Relaxed point defects in Cu2GeZnS2Te2 (C2)

Each is one defect in a periodic cell, named by the atoms that it adds and removes. Nearby atoms may have rearranged, and its site needn't be the most stable one. Unless it was free, the lattice is the bulk crystal's, which may come from another functional.

One interstitial Ge atom (Cu12Ge7S12Te12Zn6, charge +1, atomic moments summing to 0.8 μB), loosely relaxed in r2SCAN:
49
Lattice="-3.9939 5.6263 8.0967 -3.9939 -5.6263 8.0967 7.9487 0 8.0742" pbc="T T T"
Ge 0.497 0.506 3.95
Te 0.12 -1.499 6.004
Cu -2.087 2.214 6.064
Zn -1.887 -3.265 6.176
Ge 3.96 -0.127 8.013
Cu -0.015 0.079 7.994
S 2.084 1.2 8.048
S -1.885 -4.481 8.141
S -2.101 1.143 8.099
Ge -4.004 -0.159 8.179
Te -0.044 -1.56 9.949
Zn 1.829 -3.385 10.096
Te 3.9 -1.701 10.069
Zn -2.058 2.347 10.138
Cu 1.987 2.275 10.054
Te -3.924 4.173 10.08
Cu -1.91 -3.308 10.156
Te -3.947 -1.774 10.221
Te 0.049 3.908 10.152
S 2.204 -4.463 12.146
Ge 5.96 -1.204 12.07
Ge -0.104 -0.158 12.106
Cu 3.532 -0.041 12.063
S -2.023 1.133 12.149
S 1.721 1.236 12.104
S 5.494 1.181 12.122
S -1.349 -4.333 12.154
Cu -3.991 -0.071 12.158
S -5.936 1.154 12.174
Te -4.049 -1.8 14.057
Te 3.878 -1.684 14.144
Cu -2.073 2.283 14.145
Te -0.084 3.922 14.081
Cu 1.914 -3.387 14.157
Zn -1.81 -3.16 14.153
Zn 1.998 2.374 14.196
Te 4.038 4.011 14.248
Te 0.159 -1.516 14.266
Cu 3.953 -5.541 16.129
Ge -4.019 -0.252 16.137
S -2.143 1.124 16.129
S 1.881 -4.476 16.167
Cu 0 0.146 16.198
S 2.07 1.23 16.267
Te -0.117 -1.572 18.086
Zn 1.834 -3.273 18.216
Cu 2.033 2.408 18.288
Cu -3.628 -0.151 20.227
Ge 0.088 -0.168 20.221

S in place of one Zn atom (Cu12Ge6S13Te12Zn5, charge +2), loosely relaxed in r2SCAN:
48
Lattice="-3.9939 5.6263 8.0967 -3.9939 -5.6263 8.0967 7.9487 0 8.0742" pbc="T T T"
Ge 0.124 -0.235 4.108
S -1.885 1.14 4.388
Zn -2.026 -3.246 6.078
Te 0.069 -1.675 6.215
Cu -1.975 2.408 6.268
Ge 4.024 -0.056 7.966
S -1.952 -4.455 8.108
Cu -0.011 0.086 8.087
S 2.05 1.197 8.067
S -2.084 1.16 8.152
Te -0.116 -1.594 10.022
Te -4.069 4.082 9.992
Cu -2.016 -3.306 10.1
Zn 2.013 -3.126 10.056
Te 4.061 -1.486 10.142
Cu 2.042 2.338 10.081
Zn -2.033 2.446 10.123
Te 0.093 3.995 10.189
Te -3.934 -1.67 10.287
S 1.996 -4.414 12.014
Cu -0.032 -5.552 12.082
S -2.062 -4.427 12.134
Ge -0.078 -0.092 12.121
Cu -4.05 0.092 12.129
Cu 3.953 0.121 12.147
S -2.01 1.218 12.13
S 1.851 1.207 12.083
Cu 1.955 -3.254 13.929
Te -0.124 4.01 14.016
Te -4.042 -1.58 14.099
Te 3.901 -1.578 14.05
Zn 1.946 2.453 14.096
Zn -1.984 -3.189 14.177
Te 0.071 -1.576 14.215
Cu -2 2.279 14.179
Te 4.019 4.024 14.152
S 1.879 -4.386 15.87
Cu 3.863 -5.529 16.079
Ge -3.992 -0.105 16.198
Ge 3.884 -0.105 16.178
Cu 0.021 0.095 16.19
S -2.061 1.202 16.18
S 2.027 1.281 16.169
Te -0.061 -1.625 18.048
Cu 1.925 2.383 18.185
S 2.182 -3.578 18.706
Ge -0.077 -0.094 20.14
S 1.864 1.22 20.166

S in place of one Zn atom (Cu12Ge6S13Te12Zn5, charge +1, atomic moments summing to 0.7 μB), loosely relaxed in r2SCAN:
48
Lattice="-3.9939 5.6263 8.0967 -3.9939 -5.6263 8.0967 7.9487 0 8.0742" pbc="T T T"
Ge 0.145 -0.263 4.153
S -1.852 1.023 4.458
Zn -2.043 -3.209 6.081
Te 0.093 -1.704 6.248
Cu -1.978 2.403 6.268
Ge 4.022 -0.066 7.968
S -1.961 -4.429 8.11
Cu 0.018 0.101 8.095
S 2.068 1.227 8.08
S -2.075 1.159 8.156
Zn 1.974 -3.1 10.048
Te -0.159 -1.584 10.022
Te -4.043 4.087 10.019
Cu -2.078 -3.279 10.115
Te 4.046 -1.504 10.132
Cu 2.141 2.422 10.071
Zn -1.998 2.476 10.11
Te 0.133 3.998 10.173
Te -4.084 -1.738 10.269
S 6.181 1.758 10.616
S 1.989 -4.401 12.001
Cu -0.045 -5.551 12.082
Ge -0.066 -0.073 12.094
Cu -4.06 0.079 12.096
S -2.02 1.207 12.101
S 1.879 1.235 12.063
S -2.07 -4.419 12.154
Cu 3.916 0.062 12.162
Cu 1.917 -3.263 13.932
Te -0.128 4.002 14.014
Te -4.055 -1.574 14.09
Te 3.865 -1.582 14.095
Zn 1.964 2.47 14.088
Te 4.032 4.04 14.125
Zn -1.981 -3.168 14.185
Te 0.065 -1.543 14.199
Cu -1.994 2.244 14.154
S 1.876 -4.408 15.863
Cu 3.888 -5.534 16.077
Cu -0.009 0.169 16.14
Ge -4.017 -0.099 16.197
Ge 3.87 -0.099 16.224
S -2.089 1.204 16.182
S 2.024 1.314 16.166
Te 0.081 -1.551 18.024
Cu 1.955 2.403 18.198
Ge -0.069 -0.062 20.118
S 1.867 1.25 20.181

S in place of one Ge atom (Cu12Ge5S13Te12Zn6, charge +1, atomic moments summing to 0.8 μB), loosely relaxed in r2SCAN:
48
Lattice="-3.9939 5.6263 8.0967 -3.9939 -5.6263 8.0967 7.9487 0 8.0742" pbc="T T T"
Ge -0.017 -0.154 4.03
S -1.925 1.191 4.067
Zn -1.987 -3.243 6.094
Cu -1.897 2.339 6.063
Te 0.045 -1.607 6.162
S -1.596 1.411 8.049
S -1.97 -4.45 8.108
Ge 4.017 -0.127 8.097
Cu 0.168 0.105 8.094
S 2.154 1.228 8.125
Te -0.086 -1.586 10.024
Te -4.034 3.955 10.043
Cu -1.99 -3.303 10.123
Zn 1.93 -3.238 10.098
Te -3.913 -1.615 10.121
Cu 2.011 2.337 10.142
Zn -1.89 2.425 10.06
Te 3.984 -1.61 10.232
Te 0.126 4.073 10.22
Cu -3.987 0.1 12.048
S -2.112 -4.421 12.125
S 2.047 -4.425 12.139
Ge -0.027 -0.115 12.142
S -1.924 1.223 12.116
S 1.893 1.203 12.143
Cu -0.029 -5.51 12.153
Cu 3.945 0.057 12.182
Te -4.03 -1.557 14.005
Te 3.858 -1.653 14.095
Cu -2.044 2.327 14.127
Te -0.128 4.055 14.071
Cu 1.946 -3.332 14.156
Zn -2.018 -3.219 14.174
Te 0.044 -1.616 14.245
Zn 1.908 2.424 14.196
Te 4.046 3.951 14.235
S 3.707 -0.298 16.134
S -2.168 1.207 16.138
S 1.957 -4.463 16.166
Ge -4.047 -0.131 16.18
Cu -7.976 0.003 16.194
Cu -0.172 0.1 16.173
S 1.657 1.334 16.225
Te -0.054 -1.609 18.121
Zn 1.967 -3.26 18.205
Cu 1.908 2.34 18.2
Ge -0.045 -0.151 20.248
S 1.866 1.198 20.222

Te in place of one Cu atom (Cu11Ge6S12Te13Zn6, charge +3), loosely relaxed in r2SCAN:
48
Lattice="-3.9939 5.6263 8.0967 -3.9939 -5.6263 8.0967 7.9487 0 8.0742" pbc="T T T"
Ge 0.008 -0.066 4.054
S -1.992 1.188 4.158
Zn -1.87 -3.125 5.836
Te 0.163 -1.598 6.087
Cu -1.963 2.286 6.147
S -1.424 -4.274 7.974
Cu -0.133 0.043 8.043
Te -3.924 -4.825 8.074
Ge 3.709 -0.225 8.09
S -2.124 1.162 8.114
S 1.892 1.172 8.083
Cu -2.045 -3.333 10.006
Te -0.107 -1.606 10.017
Te -4.156 4.045 10.034
Zn 1.926 -3.241 10.141
Cu 1.884 2.254 10.1
Zn -2.044 2.407 10.117
Te -3.965 -1.685 10.212
Te 3.979 -1.66 10.206
Te 0.02 3.996 10.205
S -2.055 -4.43 12.05
Cu -0.007 -5.552 12.115
Ge -0.02 -0.127 12.134
Cu 3.927 0.069 12.111
S -1.946 1.188 12.14
S 1.913 1.187 12.133
S 2.02 -4.409 12.211
Cu -3.944 0.038 12.163
Te 3.932 -1.654 14.045
Zn -1.95 -3.253 14.129
Te -3.996 -1.672 14.066
Te -0.062 4.01 14.05
Te 0.095 -1.637 14.233
Cu -1.938 2.282 14.163
Zn 1.966 2.406 14.177
Te 4.103 4.065 14.237
Cu 2.043 -3.345 14.281
S 2.072 1.159 16.149
Ge -3.737 -0.244 16.163
Ge 3.951 -0.177 16.173
Cu 0.062 0.029 16.194
S -1.94 1.175 16.174
S 1.431 -4.308 16.286
Cu 1.861 2.25 18.12
Te -0.213 -1.588 18.17
Zn 1.806 -3.134 18.405
S 1.958 1.149 20.113
Ge -0.058 -0.061 20.203

Te in place of one Cu atom (Cu11Ge6S12Te13Zn6, charge +1, atomic moments summing to 1.4 μB), loosely relaxed in r2SCAN:
48
Lattice="-3.9939 5.6263 8.0967 -3.9939 -5.6263 8.0967 7.9487 0 8.0742" pbc="T T T"
Ge -0.002 -0.107 4.006
S -1.944 1.184 4.076
Zn -1.956 -3.059 5.796
Te 0.114 -1.583 6.079
Cu -2.038 2.276 6.08
S -1.182 -4.079 7.984
Ge 3.775 -0.166 8.094
Cu -0.096 0.022 8.073
S -2.093 1.146 8.085
S 1.904 1.186 8.085
Te -3.535 -4.722 8.282
Cu -2.08 -3.296 10.073
Zn 1.962 -3.246 10.13
Te -0.095 -1.615 10.059
Cu 1.889 2.288 10.099
Zn -2.075 2.394 10.095
Te -4.187 3.935 10.06
Te -3.981 -1.592 10.236
Te 3.982 -1.632 10.201
Te 0.001 4 10.205
Cu -0.024 -5.568 12.138
S -2.066 -4.448 12.078
Ge -0.032 -0.122 12.145
Cu 3.941 0.067 12.132
S -1.942 1.213 12.139
S 1.888 1.176 12.115
S 2.015 -4.446 12.163
Cu -3.963 0.079 12.184
Zn -2.033 -3.243 14.134
Te -4.075 -1.64 14.079
Te 3.847 -1.636 14.052
Zn 1.937 2.376 14.141
Te -0.096 4.006 14.072
Cu 1.892 -3.337 14.157
Te 0.015 -1.629 14.228
Cu -1.98 2.301 14.172
Te 4.005 3.956 14.252
S 1.575 -4.384 16.203
Ge -3.698 -0.219 16.176
Ge 3.955 -0.162 16.163
Cu 0.085 -0.008 16.213
S -1.873 1.171 16.17
S 2.058 1.157 16.158
Te -0.17 -1.627 18.167
Cu 1.829 2.211 18.169
Zn 1.86 -3.198 18.262
S 1.881 1.117 20.166
Ge -0.09 -0.166 20.263

Te in place of one Cu atom (Cu11Ge6S12Te13Zn6, charge +2, atomic moments summing to 0.7 μB), loosely relaxed in r2SCAN:
48
Lattice="-3.9939 5.6263 8.0967 -3.9939 -5.6263 8.0967 7.9487 0 8.0742" pbc="T T T"
Ge -0.013 -0.069 4.078
S -1.973 1.183 4.109
Zn -1.922 -3.117 5.846
Te 0.132 -1.603 6.105
Cu -1.998 2.296 6.093
S -1.312 -4.196 7.997
Ge -3.987 -0.166 8.093
Ge 3.758 -0.185 8.091
Cu -0.104 0.027 8.081
S -2.096 1.16 8.078
S 1.903 1.18 8.082
Te -3.739 -4.86 8.406
Te -0.123 -1.639 10.047
Te -4.14 4.055 10.014
Cu -2.113 -3.353 10.054
Zn 1.948 -3.236 10.134
Cu 1.892 2.274 10.092
Zn -2.006 2.389 10.069
Te -3.975 -1.597 10.241
Te 3.988 -1.639 10.211
Te 0.022 4.007 10.206
Cu -0.016 -5.557 12.137
S -2.067 -4.447 12.088
Ge -0.026 -0.126 12.127
S -1.936 1.23 12.125
S 1.908 1.159 12.102
S 2.025 -4.433 12.167
Cu 3.938 0.034 12.158
Cu -3.943 0.101 12.166
Zn -2.012 -3.228 14.142
Te 3.876 -1.693 14.087
Te -4.055 -1.632 14.06
Zn 1.965 2.385 14.109
Te -0.073 4.006 14.064
Cu 1.9 -3.34 14.174
Te 0.036 -1.61 14.224
Cu -1.952 2.295 14.168
Te 4.041 3.959 14.188
S 2.079 1.17 16.129
S 1.514 -4.334 16.227
Ge -3.702 -0.231 16.167
Cu 0.084 0.035 16.189
S -1.901 1.183 16.169
Te -0.185 -1.597 18.132
Cu 1.82 2.219 18.11
Zn 1.838 -3.153 18.324
S 1.928 1.159 20.127
Ge -0.068 -0.128 20.225

Te in place of one Zn atom (Cu12Ge6S12Te13Zn5, charge +2), loosely relaxed in r2SCAN:
48
Lattice="-3.9939 5.6263 8.0967 -3.9939 -5.6263 8.0967 7.9487 0 8.0742" pbc="T T T"
Ge 0.056 -0.185 4.175
S -1.871 1.153 4.516
Zn -2.003 -3.211 6.103
Te 0.091 -1.68 6.244
Cu -1.94 2.433 6.37
Ge 3.919 -0.136 7.928
S -1.935 -4.442 8.121
Cu -0.015 0.09 8.104
S 2.037 1.222 8.057
S -2.078 1.166 8.213
Zn 2.017 -3.131 10.048
Te -0.081 -1.593 10.038
Cu -1.962 -3.328 10.134
Te 4.061 -1.476 10.144
Cu 1.984 2.299 10.09
Te -4.082 4.072 10.077
Te -3.845 -1.606 10.22
Zn -2.026 2.478 10.172
Te 0.083 4.011 10.171
S 2.011 -4.435 11.988
Cu -0.056 -5.541 12.073
Ge -0.048 -0.097 12.128
Cu -4.044 0.102 12.135
S -1.993 1.194 12.135
S 1.888 1.197 12.104
S -2.078 -4.422 12.153
Cu 4.002 0.132 12.157
Cu 1.926 -3.189 13.836
Te -0.128 3.977 13.971
Te 3.898 -1.59 14.057
Te -4.05 -1.549 14.1
Zn 1.952 2.448 14.116
Zn -2.017 -3.165 14.158
Te 0.04 -1.565 14.22
Cu -2.003 2.249 14.171
Te 4.031 4.013 14.202
S 1.867 -4.483 15.681
Ge 3.906 -0.073 16.15
Cu 3.881 -5.562 16.153
Ge -3.98 -0.091 16.193
Cu 0.034 0.096 16.195
S -2.032 1.194 16.182
S 2.03 1.276 16.187
Te -0.121 -1.595 18.097
Te 2.056 -3.689 18.224
Cu 1.908 2.374 18.198
Ge -0.033 -0.075 20.214
S 1.882 1.238 20.187

Te in place of one Zn atom (Cu12Ge6S12Te13Zn5, charge +1, atomic moments summing to 0.7 μB), loosely relaxed in r2SCAN:
48
Lattice="-3.9939 5.6263 8.0967 -3.9939 -5.6263 8.0967 7.9487 0 8.0742" pbc="T T T"
Ge 0.059 -0.194 4.199
S -1.85 1.118 4.485
Zn -2.011 -3.201 6.115
Te 0.1 -1.692 6.266
Cu -1.947 2.432 6.334
Ge 3.871 -0.142 7.89
S -1.942 -4.427 8.141
Cu 7.912 0.033 8.121
Cu -0.005 0.104 8.109
S 2.016 1.255 8.069
S -2.072 1.165 8.187
Te -0.076 -1.577 10.045
Te 6.18 1.716 10.011
Cu -1.965 -3.29 10.147
Zn 2.017 -3.127 10.052
Te 4.057 -1.456 10.127
Cu 2.072 2.372 10.102
Te -4.05 4.014 10.119
Te -3.895 -1.628 10.215
Zn -1.981 2.457 10.156
Te 0.11 4.008 10.165
S 1.989 -4.395 12.004
Cu -0.05 -5.533 12.071
Ge -0.042 -0.089 12.141
Cu -4.089 0.113 12.11
S -2.011 1.171 12.12
S 1.888 1.222 12.103
S -2.077 -4.418 12.16
Cu 3.96 0.109 12.175
Cu 1.886 -3.144 13.86
Te -0.159 3.95 13.946
Te 3.882 -1.594 14.08
Te -4.063 -1.534 14.092
Zn 1.964 2.468 14.116
Zn -2.019 -3.148 14.158
Cu -2.022 2.224 14.151
Te 4.034 4.03 14.194
Te 0.022 -1.525 14.254
S 1.84 -4.575 15.595
Ge -3.986 -0.085 16.205
Ge 3.902 -0.073 16.176
Cu 0.026 0.135 16.237
S -2.047 1.201 16.186
S 2.028 1.294 16.179
Te -0.008 -1.57 18.135
Cu 1.902 2.381 18.196
Ge -0.068 -0.068 20.193
S 1.843 1.27 20.204

Cu in place of one S atom (Cu13Ge6S11Te12Zn6, charge +1), loosely relaxed in r2SCAN:
48
Lattice="-3.9939 5.6263 8.0967 -3.9939 -5.6263 8.0967 7.9487 0 8.0742" pbc="T T T"
Ge -0.071 -0.139 4.089
S -1.96 1.221 4.085
Zn -2.024 -3.296 6.007
Te 0.047 -1.714 6.146
Cu -1.952 2.379 6.082
Cu -0.091 0.021 8.043
Cu 7.585 0.02 8.019
Ge 3.884 -0.154 8.061
Ge -3.968 -0.12 8.056
S 1.973 1.141 8.124
S -2.065 1.211 8.062
Cu -2.148 -4.417 8.277
Te -0.035 -1.633 10.013
Te -3.947 4.12 9.99
Zn 2.042 -3.214 10.062
Te -3.902 -1.696 10.127
Cu 2.013 2.248 10.13
Zn -1.895 2.443 10.103
Te 0.132 4.048 10.115
Te 4.089 -1.614 10.171
Cu -1.944 -3.187 10.507
Cu 0.01 -5.59 12.085
S 2.057 -4.411 12.102
Ge -0.026 -0.13 12.131
Cu -3.96 0.001 12.077
Cu 3.96 0.077 12.105
S -1.939 1.192 12.1
S 1.913 1.188 12.153
S -2.089 -4.508 12.257
Te 3.909 -1.634 14.041
Te -0.083 4.015 14.034
Cu 1.957 -3.296 14.094
Te -4.029 -1.555 14.098
Cu -1.971 2.292 14.133
Te 0.048 -1.619 14.226
Zn 1.997 2.461 14.173
Te 4.091 4.102 14.213
Zn -2.038 -3.19 14.258
S 1.746 -4.366 16.139
S -2.026 1.215 16.144
Ge -4.083 0.04 16.165
Cu 0.005 0.075 16.153
S 2.06 1.212 16.175
Te -0.095 -1.612 18.091
Zn 1.932 -3.226 18.217
Cu 2.066 2.385 18.157
S 1.96 1.169 20.115
Ge -0.023 -0.093 20.157

Cu in place of one S atom (Cu13Ge6S11Te12Zn6, charge -1), loosely relaxed in r2SCAN:
48
Lattice="-3.9939 5.6263 8.0967 -3.9939 -5.6263 8.0967 7.9487 0 8.0742" pbc="T T T"
Ge -0.069 -0.21 4.09
S -1.898 1.257 4.078
Te -0.155 -1.875 6.101
Cu -1.96 2.394 6.095
Zn -2.545 -3.621 6.277
Cu -0.097 -0.079 7.961
Ge 3.9 -0.127 8.038
Ge -3.951 -0.097 8.051
S 1.926 1.109 8.104
S -2.026 1.201 8.07
Cu -1.945 -4.358 8.437
Te -3.958 4.233 9.882
Zn 2.114 -3.219 10.046
Te -0.046 -1.708 9.986
Cu 1.973 2.226 10.088
Zn -1.966 2.495 10.09
Te -3.934 -1.601 10.178
Te 4.11 -1.561 10.181
Te 0.153 3.975 10.167
Cu -2.003 -3.124 10.651
Cu 3.979 0.179 12.049
S 2.09 -4.442 12.078
Ge -0.059 -0.138 12.091
S -1.977 1.21 12.095
S 1.866 1.171 12.116
Cu -4.032 0.057 12.152
S -2.096 -4.549 12.307
Te 3.872 -1.469 13.986
Te -0.122 4.006 14.042
Cu 2.053 -3.303 14.084
Cu -2.056 2.322 14.145
Zn 1.926 2.407 14.149
Te 0.064 -1.672 14.164
Te -4.051 -1.488 14.204
Te 4.004 4.016 14.168
Zn -2.092 -3.162 14.272
Cu 3.919 -5.264 15.823
S 1.807 -4.404 16.102
Cu 0.145 -0.004 16.117
S -1.796 1.181 16.156
S 2.084 1.222 16.194
Ge -3.921 0.139 16.319
Te -0.079 -1.691 18.047
Zn 1.991 -3.249 18.17
Cu 2.088 2.421 18.178
Ge -0.011 -0.164 20.112
Cu -3.958 0.022 20.192
S 1.862 1.199 20.174

Cu in place of one S atom (Cu13Ge6S11Te12Zn6, charge -3), loosely relaxed in r2SCAN:
48
Lattice="-3.9939 5.6263 8.0967 -3.9939 -5.6263 8.0967 7.9487 0 8.0742" pbc="T T T"
Ge -0.029 -0.266 4.093
S -1.806 1.24 4.069
S 1.931 0.989 4.243
Cu -1.988 2.358 6.123
Te -0.192 -1.822 6.167
Zn -2.543 -3.579 6.317
Cu -3.699 -5.169 7.893
Ge -3.956 -0.114 8.089
Cu -0.085 -0.057 8.062
Ge 3.934 -0.128 8.058
S -2.046 1.19 8.119
S 1.95 1.112 8.15
Cu -1.629 -3.972 8.458
Te -0.231 -2.126 9.71
Te -4.007 4.247 9.84
Zn 2.038 -3.324 9.941
Cu 2.013 2.252 10.142
Te 4.004 -1.574 10.204
Zn -2.073 2.489 10.18
Te 0.11 3.915 10.156
Te -4.045 -1.512 10.279
Cu -2.26 -3.157 10.743
Ge -0.039 0.08 11.725
S 2.047 -4.467 12.055
Cu 4.157 0.177 12.125
S -2.232 1.273 12.146
Cu 0.058 5.56 12.116
S 2.209 1.302 12.212
Cu -4.219 0.134 12.255
Te 0.015 -1.628 13.928
Te 3.829 -1.496 14.021
Cu 1.932 -3.297 14.067
Te -0.103 3.948 14.087
Te -4.041 -1.593 14.177
Cu -2.115 2.339 14.197
Zn 2.063 2.461 14.163
Te 4.08 4.12 14.232
Zn -2.016 -3.196 14.263
Cu 0.218 -0.095 15.979
S 1.892 -4.449 16.09
S -1.752 1.055 16.087
Ge -3.938 0.07 16.244
S 2.097 1.214 16.189
Te -0.063 -1.662 17.997
Zn 1.979 -3.282 18.143
Cu 2.005 2.451 18.146
Ge -0.05 -0.166 20.109
S 1.758 1.268 20.2

Cu in place of one Te atom (Cu13Ge6S12Te11Zn6, charge +1), loosely relaxed in r2SCAN:
48
Lattice="-3.9939 5.6263 8.0967 -3.9939 -5.6263 8.0967 7.9487 0 8.0742" pbc="T T T"
Ge -0.114 -0.183 3.629
S -1.948 1.258 4.133
Te 0.064 -1.538 5.914
Zn -1.938 -3.118 6.076
Cu -1.985 2.349 6.122
Cu -3.948 -5.365 8.015
Cu -0.035 0.049 7.983
S -1.902 -4.346 8.117
Ge 3.901 -0.084 8.078
S -2.1 1.144 8.05
S 2.005 1.246 8.09
Cu 6.693 -0.931 9.744
Te 0.064 -1.584 10
Zn 2.053 -3.291 10.146
Cu -1.886 -3.225 10.137
Zn -1.733 2.076 10.083
Cu 1.841 2.366 10.125
Te -3.894 -1.627 10.213
Te 4.164 -1.548 10.226
Te -0.115 4.063 10.214
S -2.14 -4.424 12.048
Cu -4.015 0.071 12.13
S 1.895 1.218 12.139
Cu -0.082 -5.48 12.162
S 2.036 -4.43 12.199
Ge 0.032 -0.168 12.174
Cu 3.951 0.146 12.197
S -1.916 1.146 12.18
Zn -2.067 -3.256 14.084
Te -4.076 -1.584 14.085
Te 3.878 -1.616 14.072
Te -0.116 4.056 14.082
Cu 1.974 -3.331 14.239
Cu -2.06 2.356 14.161
Zn 1.936 2.462 14.159
Te 0.024 -1.66 14.283
Te 4.036 4.004 14.376
Ge 3.914 -0.173 16.187
Ge -4.016 -0.097 16.173
Cu 0.002 0.056 16.228
S -2.073 1.202 16.174
S 2.031 1.208 16.172
S 1.892 -4.449 16.307
Te -0.171 -1.581 18.203
Cu 1.84 2.175 18.179
Zn 1.906 -3.129 18.337
S 1.899 1.21 20.233
Ge -0.038 -0.121 20.321

Cu in place of one Te atom (Cu13Ge6S12Te11Zn6, charge -1), loosely relaxed in r2SCAN:
48
Lattice="-3.9939 5.6263 8.0967 -3.9939 -5.6263 8.0967 7.9487 0 8.0742" pbc="T T T"
Ge -0.055 -0.059 3.589
S -1.99 1.279 4.117
Te 0.102 -1.518 5.873
Zn -1.866 -3.142 6.063
Cu -1.985 2.318 6.149
Cu -0.002 0.026 7.978
Cu -3.992 -5.265 8.1
S -1.878 -4.344 8.121
Ge 4.006 -0.103 8.103
S -2.082 1.091 8.08
S 2.072 1.208 8.117
Cu -4.396 4.18 9.817
Te 0.11 -1.581 10.009
Cu -1.867 -3.208 10.146
Zn 2.194 -3.188 10.149
Te 4.439 -1.685 10.135
Zn -2.838 2.346 10.099
Cu 1.757 2.362 10.138
Te -0.315 3.906 10.143
Te -3.892 -1.633 10.18
S -2.047 -4.394 12.087
Ge -0.001 -0.096 12.143
Cu 3.982 0.043 12.069
Cu -3.939 0.126 12.072
S 2.003 -4.45 12.153
S -1.884 1.241 12.163
S 1.954 1.183 12.151
Te 3.923 -1.676 14.005
Zn -2.022 -3.251 14.13
Te -4.049 -1.582 14.075
Te -0.058 4.039 14.073
Cu 1.967 -3.3 14.157
Te 0.033 -1.629 14.234
Cu -2.021 2.339 14.193
Zn 1.974 2.39 14.226
Te 4.038 4.002 14.541
Ge 3.971 -0.212 16.097
S 1.87 -4.317 16.227
Ge -4 -0.136 16.228
Cu -0.061 -0.025 16.242
S 2.023 1.052 16.181
S -2.061 1.204 16.205
Cu 2.573 2.038 18.248
Zn 1.881 -3.109 18.318
Te -0.234 -1.605 18.275
Cu -4.041 0.018 20.135
S 1.909 1.18 20.25
Ge -0.057 -0.125 20.406

Cu in place of one Te atom (Cu13Ge6S12Te11Zn6, charge -3), loosely relaxed in r2SCAN:
48
Lattice="-3.9939 5.6263 8.0967 -3.9939 -5.6263 8.0967 7.9487 0 8.0742" pbc="T T T"
Ge -0.119 -0.129 3.525
S -1.999 1.301 4.106
Te 0.105 -1.508 5.858
Zn -1.857 -3.145 6.037
Cu -2.026 2.302 6.192
Ge -3.959 -0.257 8.03
Cu 0.08 -0.051 7.978
S -1.867 -4.26 8.138
Ge 4.005 -0.074 8.084
S -2.033 0.985 8.108
S 2.041 1.227 8.077
Cu -3.995 -5.115 8.277
Cu -4.448 4.115 9.705
Te 0.171 -1.584 10.006
Zn 2.255 -3.215 10.108
Te 4.522 -1.689 10.117
Zn -2.842 2.335 10.057
Cu 1.777 2.401 10.134
Te -0.349 3.904 10.101
Cu -1.83 -3.184 10.194
Te -3.891 -1.648 10.198
Cu -3.93 0.21 12.023
S -2.097 -4.44 12.071
S 1.929 -4.433 12.054
Ge 0.052 -0.052 12.129
Cu 4.003 0.053 12.074
S -1.86 1.284 12.076
S 2.023 1.247 12.189
Te 3.901 -1.694 13.988
Te -4.099 -1.549 14.038
Te -0.012 4.053 14.048
Cu 1.924 -3.318 14.067
Zn -2.081 -3.239 14.087
Cu -1.994 2.375 14.101
Te 0.007 -1.643 14.192
Zn 2.064 2.429 14.364
Te 4.049 3.908 15.176
Cu -0.095 -0.016 16.147
S -2.035 1.242 16.128
S 1.846 -4.25 16.185
Ge -4.012 -0.097 16.206
S 2.016 0.966 16.245
Te -0.259 -1.573 18.15
Zn 1.806 -3.071 18.295
Cu 2.617 1.919 18.316
Cu -4.07 0.022 20.08
S 1.896 1.167 20.303
Ge -0.134 -0.272 20.552

Cu in place of one Zn atom (Cu13Ge6S12Te12Zn5, charge -1), loosely relaxed in r2SCAN:
48
Lattice="-3.9939 5.6263 8.0967 -3.9939 -5.6263 8.0967 7.9487 0 8.0742" pbc="T T T"
S -1.921 1.243 4.031
Ge -0.045 -0.091 4.053
Zn -2.007 -3.192 6.06
Te 0.071 -1.617 6.141
Cu -2.001 2.309 6.057
S -1.949 -4.406 8.1
Ge -3.975 -0.134 8.132
Ge 4.002 -0.096 8.068
Cu -0.013 0.073 8.08
S -2.054 1.212 8.082
S 2.056 1.208 8.087
Te -0.096 -1.601 10.028
Te -4.056 4.037 10.038
Cu -2.059 -3.276 10.111
Zn 1.98 -3.177 10.106
Cu 2.016 2.349 10.102
Zn -1.994 2.44 10.115
Te -4.006 -1.648 10.182
Te 4.052 -1.599 10.175
Te 0.081 4.024 10.185
Cu -0.025 -5.548 12.133
S -2.082 -4.425 12.127
S 2.03 -4.403 12.131
Ge -0.021 -0.116 12.131
Cu -3.995 0.058 12.09
Cu 3.98 0.09 12.121
S -1.941 1.209 12.139
S 1.91 1.198 12.109
Te -4.071 -1.584 14.071
Te 3.895 -1.588 14.071
Te -0.077 4.019 14.072
Cu 1.962 -3.316 14.155
Zn -2.015 -3.189 14.16
Te 0.057 -1.602 14.243
Cu -2.005 2.318 14.163
Zn 1.988 2.425 14.155
Te 4.039 4.028 14.221
Cu 3.926 -5.533 16.159
S 1.889 -4.398 16.177
Ge -4.015 -0.103 16.181
Cu -0.027 0.06 16.211
S -2.078 1.202 16.176
S 2.049 1.199 16.18
Te -0.014 -1.635 18.122
Cu 1.942 -3.298 18.194
Cu 1.972 2.32 18.199
Ge -0.05 -0.136 20.182
S 1.883 1.194 20.207
